Relaxed structures: R-3m CuRhO2(11-20) on I-42d CuInSe2(103)

2 cells of CuRhO2(11-20) on 1 of CuInSe2(103), with [1-10-1] along [010]; the film is strained by +2.9% and −3.1% in the plane and +0.6% along its normal. The learned potential PET-MAD placed the film on the substrate, for up to three pairs of terminations. DFT then relaxed up to 6 Å on each side of the interface, with the rest of the substrate held and the rest of the film rigid, and the same atoms of each slab alone.

The interface (44 Cu, 14 In, 60 O, 30 Rh and 28 Se atoms), relaxed in r2SCAN+rVV10:
176
Lattice="5.7861 0 0 -2.893 10.4423 0 0 0 60.48" pbc="T T F"
Se 4.511 4.413 7.928
Se 4.524 0.731 8.724
Cu 2.993 5.796 8.793
Cu 3.323 2.751 9.139
In 0.45 9.316 9.868
Se 1.503 6.925 10.045
In -0.106 4.821 10.166
Se 1.427 2.701 10.571
Cu 5.545 0.83 10.877
Se -1.619 9.345 11.437
Cu 2.996 7.281 11.928
Se -1.421 5.368 12.38
In 2.863 3.25 12.665
Se 4.518 1.246 13.051
In 0 9.687 13.486
Se 1.446 7.532 13.791
Cu 0 5.668 14.291
Se 1.272 3.658 14.693
Cu 0 1.649 15.095
Se -1.446 10.227 15.594
In 2.893 8.072 15.899
Se -1.272 6.063 16.302
In 2.893 4.053 16.704
Se 4.34 1.898 17.009
Cu 2.893 0.034 17.508
Se 1.272 8.467 17.91
Cu 0 6.458 18.312
Se 1.446 4.593 18.812
In 0 2.439 19.117
Se 1.621 0.429 19.519
In 2.893 8.862 19.921
Se -1.446 6.707 20.226
Cu 2.893 4.843 20.725
Se 4.165 2.834 21.128
Cu 2.893 0.824 21.53
Se 1.446 9.402 22.029
In 0 7.248 22.334
Se 1.621 5.238 22.736
In 0 3.229 23.139
Se 1.446 1.074 23.444
Cu 2.893 9.652 23.943
Se -1.621 7.643 24.345
Cu 2.839 5.67 24.796
Se 4.328 3.794 25.244
In 2.816 1.665 25.554
Se 1.515 10.073 25.825
In -0.041 8.08 26.456
Se 1.491 5.994 26.789
Cu 0.15 4.067 27.055
Se 1.157 1.942 27.561
Cu 5.353 0.146 27.983
Se -1.645 8.802 28.46
Se 4.329 4.19 28.832
In 3.054 6.503 28.932
In 3.133 1.449 29.272
Se 1.367 9.442 29.799
O 1.661 0.829 30.816
Rh -0.8 9.214 30.787
Rh 3.428 4.003 30.997
O 2.752 5.958 30.978
O -0.607 7.201 30.954
Cu -0.055 1.391 31.158
O 4.016 2.061 31.166
Cu 1.038 6.538 31.154
O -2.235 8.65 32.412
Rh 2.644 1.411 32.501
O 2.121 3.408 32.514
Rh -1.794 6.665 32.459
Cu 0.407 4.015 32.591
O 4.482 4.654 32.576
Cu 1.845 9.213 32.593
O 0.127 9.829 32.555
O 1.355 0.826 33.996
Cu -0.345 1.442 34.04
O 2.774 6.045 34.031
Cu 1.072 6.67 34.017
O -0.644 7.271 34.029
Rh -1.111 9.262 34.013
O 3.733 2.049 34.104
Rh 3.258 4.049 34.074
Rh 2.501 1.433 35.586
O 2.038 3.435 35.581
Cu 0.339 4.055 35.592
O 4.425 4.676 35.612
Rh -1.841 6.668 35.579
O -2.312 8.66 35.575
Cu 1.767 9.264 35.564
O 0.062 9.879 35.583
O 1.302 0.831 37.126
Cu 5.384 1.443 37.128
O 3.679 2.055 37.127
Rh 3.215 4.053 37.127
O 2.749 6.052 37.126
Cu 1.045 6.664 37.128
O -0.66 7.276 37.127
Rh -1.125 9.274 37.127
Rh 2.491 1.442 38.672
O 2.026 3.441 38.672
Cu 0.322 4.054 38.673
O 4.403 4.665 38.673
Rh 3.938 6.663 38.672
O -2.314 8.662 38.672
Cu 1.768 9.275 38.673
O 0.063 9.886 38.673
O 1.302 0.831 40.217
Cu 5.384 1.443 40.219
O 3.679 2.055 40.219
Rh 3.215 4.053 40.218
O 2.749 6.052 40.217
Cu 1.045 6.664 40.219
O -0.66 7.276 40.219
Rh -1.125 9.274 40.218
Rh 2.491 1.442 41.764
O 2.026 3.441 41.763
Cu 0.322 4.054 41.764
O 4.403 4.665 41.764
Rh 3.938 6.663 41.764
O -2.314 8.662 41.763
Cu 1.768 9.275 41.764
O 0.063 9.886 41.764
O 1.302 0.831 43.309
Cu 5.384 1.443 43.31
O 3.679 2.055 43.31
Rh 3.215 4.053 43.309
O 2.749 6.052 43.309
Cu 1.045 6.664 43.31
O -0.66 7.276 43.31
Rh -1.125 9.274 43.309
Rh 2.491 1.442 44.855
O 2.026 3.441 44.854
Cu 0.322 4.054 44.856
O 4.403 4.665 44.855
Rh 3.938 6.663 44.855
O -2.314 8.662 44.854
Cu 1.768 9.275 44.856
O 0.063 9.886 44.855
O 1.302 0.831 46.4
Cu 5.384 1.443 46.401
O 3.679 2.055 46.401
Rh 3.215 4.053 46.4
O 2.749 6.052 46.4
Cu 1.045 6.664 46.401
O -0.66 7.276 46.401
Rh -1.125 9.274 46.4
Rh 2.49 1.445 47.948
O 2.028 3.446 47.947
O 4.398 4.665 47.95
Rh 3.936 6.666 47.948
O -2.312 8.667 47.947
O 0.058 9.886 47.95
Cu 0.32 4.054 47.953
Cu 1.766 9.276 47.953
O 1.297 0.828 49.48
Cu -0.402 1.452 49.496
O 3.68 2.066 49.482
Rh 3.211 4.056 49.483
O 2.744 6.05 49.48
Cu 1.044 6.673 49.496
O -0.66 7.287 49.482
Rh -1.129 9.278 49.483
O 2.017 3.433 51.032
O 4.404 4.684 51.036
O -2.322 8.654 51.032
O 0.064 9.905 51.036
Rh 2.486 1.448 51.066
Cu 0.316 4.054 51.061
Rh 3.933 6.669 51.066
Cu 1.763 9.275 51.061
Cu 5.375 1.452 52.281
Cu 1.035 6.674 52.281
O 1.238 0.783 52.473
O 3.726 2.121 52.483
Rh 3.206 4.063 52.508
O 2.684 6.004 52.473
O -0.614 7.342 52.483
Rh -1.134 9.285 52.508

The strained slab of R-3m CuRhO2(11-20) alone (30 Cu, 60 O and 30 Rh atoms), relaxed in r2SCAN+rVV10:
120
Lattice="5.7861 0 0 -2.893 10.4423 0 0 0 34.56" pbc="T T F"
O 1.229 0.809 6.567
O 3.703 2.138 6.566
Rh 3.188 4.084 6.553
O 2.676 6.03 6.567
O -0.636 7.359 6.566
Rh -1.151 9.305 6.553
Cu 5.36 1.474 6.76
Cu 1.02 6.696 6.76
Rh 2.467 1.472 7.983
O 1.997 3.444 8.025
Cu 0.297 4.082 7.999
O 4.383 4.721 8.023
Rh 3.914 6.693 7.983
O -2.342 8.665 8.025
Cu 1.744 9.303 7.999
O 0.044 9.942 8.023
O 1.273 0.85 9.567
Cu 5.361 1.47 9.556
O 3.663 2.091 9.567
Rh 3.192 4.081 9.569
O 2.719 6.071 9.567
Cu 1.022 6.691 9.556
O -0.676 7.312 9.567
Rh -1.148 9.302 9.569
Rh 2.469 1.47 11.094
O 2.003 3.467 11.098
Cu 0.299 4.081 11.09
O 4.381 4.694 11.098
Rh 3.915 6.691 11.094
O -2.336 8.688 11.098
Cu 1.746 9.302 11.09
O 0.041 9.915 11.098
O 1.28 0.857 12.643
Cu 5.362 1.469 12.644
O 3.657 2.081 12.644
Rh 3.192 4.079 12.644
O 2.726 6.078 12.643
Cu 1.022 6.691 12.644
O -0.683 7.302 12.644
Rh -1.148 9.3 12.644
Rh 2.469 1.469 14.189
O 2.003 3.468 14.189
Cu 0.299 4.08 14.19
O 4.38 4.692 14.19
Rh 3.915 6.69 14.189
O -2.337 8.689 14.189
Cu 1.745 9.301 14.19
O 0.041 9.913 14.19
O 1.28 0.857 15.734
Cu 5.362 1.469 15.736
O 3.657 2.081 15.736
Rh 3.192 4.079 15.735
O 2.726 6.078 15.734
Cu 1.022 6.691 15.736
O -0.683 7.302 15.736
Rh -1.148 9.3 15.735
Rh 2.469 1.469 17.28
O 2.003 3.468 17.28
Cu 0.299 4.08 17.281
O 4.38 4.692 17.281
Rh 3.915 6.69 17.28
O -2.337 8.689 17.28
Cu 1.745 9.301 17.281
O 0.041 9.913 17.281
O 1.28 0.857 18.825
Cu 5.362 1.469 18.827
O 3.657 2.081 18.827
Rh 3.192 4.079 18.826
O 2.726 6.078 18.825
Cu 1.022 6.691 18.827
O -0.683 7.302 18.827
Rh -1.147 9.3 18.826
Rh 2.469 1.469 20.372
O 2.003 3.468 20.371
Cu 0.299 4.08 20.372
O 4.38 4.692 20.372
Rh 3.915 6.69 20.372
O -2.337 8.689 20.371
Cu 1.745 9.301 20.372
O 0.041 9.913 20.372
O 1.28 0.857 21.917
Cu 5.362 1.469 21.918
O 3.657 2.081 21.918
Rh 3.192 4.079 21.917
O 2.726 6.078 21.917
Cu 1.022 6.691 21.918
O -0.683 7.302 21.918
Rh -1.147 9.3 21.917
Rh 2.467 1.471 23.465
O 2.005 3.472 23.464
Cu 0.297 4.081 23.47
O 4.375 4.691 23.467
Rh 3.914 6.692 23.465
O -2.334 8.693 23.464
Cu 1.744 9.302 23.47
O 0.036 9.913 23.467
O 1.275 0.855 24.997
Cu 5.361 1.478 25.012
O 3.658 2.092 24.999
Rh 3.188 4.083 24.999
O 2.721 6.076 24.997
Cu 1.021 6.699 25.012
O -0.682 7.313 24.999
Rh -1.151 9.304 24.999
O 1.995 3.459 26.549
O -2.345 8.68 26.549
Rh 2.463 1.474 26.583
Cu 0.294 4.08 26.577
O 4.381 4.71 26.553
Rh 3.91 6.695 26.583
Cu 1.74 9.301 26.577
O 0.042 9.931 26.553
Cu 5.352 1.479 27.798
Cu 1.013 6.7 27.798
O 1.215 0.809 27.99
O 3.703 2.147 27.999
Rh 3.183 4.09 28.025
O 2.662 6.03 27.99
O -0.636 7.368 27.999
Rh -1.156 9.311 28.025

The interface (44 Cu, 14 In, 60 O, 30 Rh and 28 Se atoms), relaxed in r2SCAN+rVV10:
176
Lattice="5.7861 0 0 -2.893 10.4423 0 0 0 60.48" pbc="T T F"
Se 1.65 6.345 7.899
Se 1.608 2.144 8.722
In 0.486 4.49 8.957
Se -1.49 8.426 9.625
In 0.384 0.287 9.951
Cu 2.697 6.506 9.997
Se 4.181 4.542 10.515
Cu 2.765 2.543 10.797
Se 4.184 0.664 11.506
In -0.015 8.8 11.715
Se 1.637 6.852 12.161
In -0.037 4.88 12.568
Se 1.446 2.746 12.842
Cu -0.003 0.86 13.318
Se -1.621 9.291 13.761
Cu 2.893 7.282 14.163
Se -1.446 5.418 14.663
In 2.893 3.263 14.968
Se 4.514 1.254 15.37
In 0 9.687 15.772
Se 1.446 7.532 16.077
Cu 0 5.668 16.576
Se 1.272 3.658 16.978
Cu 0 1.649 17.381
Se -1.446 10.227 17.88
In 2.893 8.072 18.185
Se -1.272 6.063 18.587
In 2.893 4.053 18.989
Se 4.34 1.898 19.294
Cu 2.893 0.034 19.794
Se 1.272 8.467 20.196
Cu 0 6.458 20.598
Se 1.446 4.593 21.097
In 0 2.439 21.402
Se 1.621 0.429 21.805
In 2.893 8.862 22.207
Se -1.446 6.707 22.512
Cu 2.893 4.843 23.011
Se 4.165 2.834 23.413
Cu 2.893 0.824 23.815
Se 1.446 9.402 24.315
In 0 7.248 24.62
Se 1.602 5.218 24.993
In -0.016 3.22 25.458
Se 1.422 1.035 25.643
Cu 2.85 9.601 26.276
Se -1.567 7.661 26.67
Cu 2.825 5.732 26.975
Se 4.29 3.878 27.569
In 3.062 1.5 27.732
Se 1.286 9.644 28.103
Se 0.645 1.585 28.835
Se 1.532 6.114 28.973
Cu 0.41 4.037 29.221
In -0.832 7.316 29.308
Cu 2.995 9.922 29.705
Rh 2.904 6.749 30.902
Rh 1.396 1.591 31.045
O -1.121 9.954 30.989
O 0.856 3.528 31.149
O 2.289 8.716 31.054
O 3.335 4.801 31.167
Cu 0.546 9.256 31.151
Cu -0.825 4.146 31.43
O 0.192 0.953 32.569
Rh 2.083 4.196 32.561
O 1.579 6.173 32.556
Cu -0.114 6.781 32.647
O -1.818 7.399 32.595
Rh -2.29 9.378 32.551
Cu 4.304 1.64 32.662
O 2.59 2.195 32.663
Rh 1.347 1.564 34.134
O 0.869 3.556 34.126
Cu -0.835 4.174 34.126
O 3.246 4.797 34.129
Rh 2.765 6.785 34.102
O 2.307 8.782 34.113
Cu 0.599 9.375 34.099
O -1.097 10 34.108
Cu -0.127 6.778 35.648
O 0.135 0.942 35.657
Cu 4.224 1.567 35.659
O 2.521 2.18 35.67
Rh 2.05 4.178 35.657
O 1.578 6.17 35.658
O -1.83 7.392 35.654
Rh -2.291 9.389 35.651
Rh 1.323 1.563 37.199
O 0.858 3.562 37.198
Cu -0.846 4.174 37.2
O 3.235 4.786 37.199
Rh 2.77 6.784 37.199
O 2.304 8.783 37.198
Cu 0.6 9.396 37.2
O -1.105 10.007 37.199
O 0.134 0.952 38.744
Cu 4.217 1.564 38.745
O 2.512 2.175 38.745
Rh 2.047 4.173 38.744
O 1.581 6.173 38.744
Cu -0.123 6.785 38.745
O -1.828 7.396 38.745
Rh -2.293 9.395 38.744
Rh 1.323 1.563 40.29
O 0.858 3.562 40.289
Cu -0.846 4.174 40.291
O 3.235 4.786 40.291
Rh 2.77 6.784 40.29
O 2.304 8.783 40.289
Cu 0.6 9.396 40.291
O -1.105 10.007 40.291
O 0.134 0.952 41.835
Cu 4.217 1.564 41.836
O 2.512 2.175 41.836
Rh 2.047 4.173 41.836
O 1.581 6.173 41.835
Cu -0.123 6.785 41.836
O -1.828 7.396 41.836
Rh -2.293 9.395 41.836
Rh 1.323 1.563 43.381
O 0.858 3.562 43.381
Cu -0.846 4.174 43.382
O 3.235 4.786 43.382
Rh 2.77 6.784 43.381
O 2.304 8.783 43.381
Cu 0.6 9.396 43.382
O -1.105 10.007 43.382
O 0.134 0.952 44.926
Cu 4.217 1.564 44.928
O 2.512 2.175 44.927
Rh 2.047 4.173 44.927
O 1.581 6.173 44.926
Cu -0.123 6.785 44.928
O -1.828 7.396 44.927
Rh -2.293 9.395 44.927
Rh 1.323 1.563 46.472
O 0.858 3.562 46.472
Cu -0.846 4.174 46.473
O 3.235 4.786 46.473
Rh 2.77 6.784 46.472
O 2.304 8.783 46.472
Cu 0.6 9.396 46.473
O -1.105 10.007 46.473
O 0.137 0.956 48.019
Cu 4.215 1.565 48.025
O 2.507 2.175 48.022
Rh 2.045 4.176 48.02
O 1.583 6.177 48.019
Cu -0.125 6.786 48.025
O -1.833 7.396 48.022
Rh -2.294 9.397 48.02
Rh 1.32 1.567 49.555
O 0.853 3.56 49.552
Cu -0.847 4.183 49.568
O 3.236 4.797 49.554
Rh 2.766 6.788 49.555
O 2.299 8.781 49.552
Cu 0.599 9.404 49.568
O -1.104 10.018 49.554
O 0.126 0.943 51.104
Cu 4.211 1.564 51.133
O 2.512 2.194 51.108
Rh 2.041 4.179 51.138
O 1.573 6.164 51.104
Cu -0.128 6.785 51.133
O -1.827 7.415 51.108
Rh -2.298 9.4 51.138
Cu -0.856 4.184 52.353
Cu 0.591 9.405 52.353
O 0.793 3.514 52.545
O 2.24 8.735 52.545
Rh 1.315 1.573 52.58
O 3.281 4.852 52.555
Rh 2.761 6.795 52.58
O -1.058 10.073 52.555
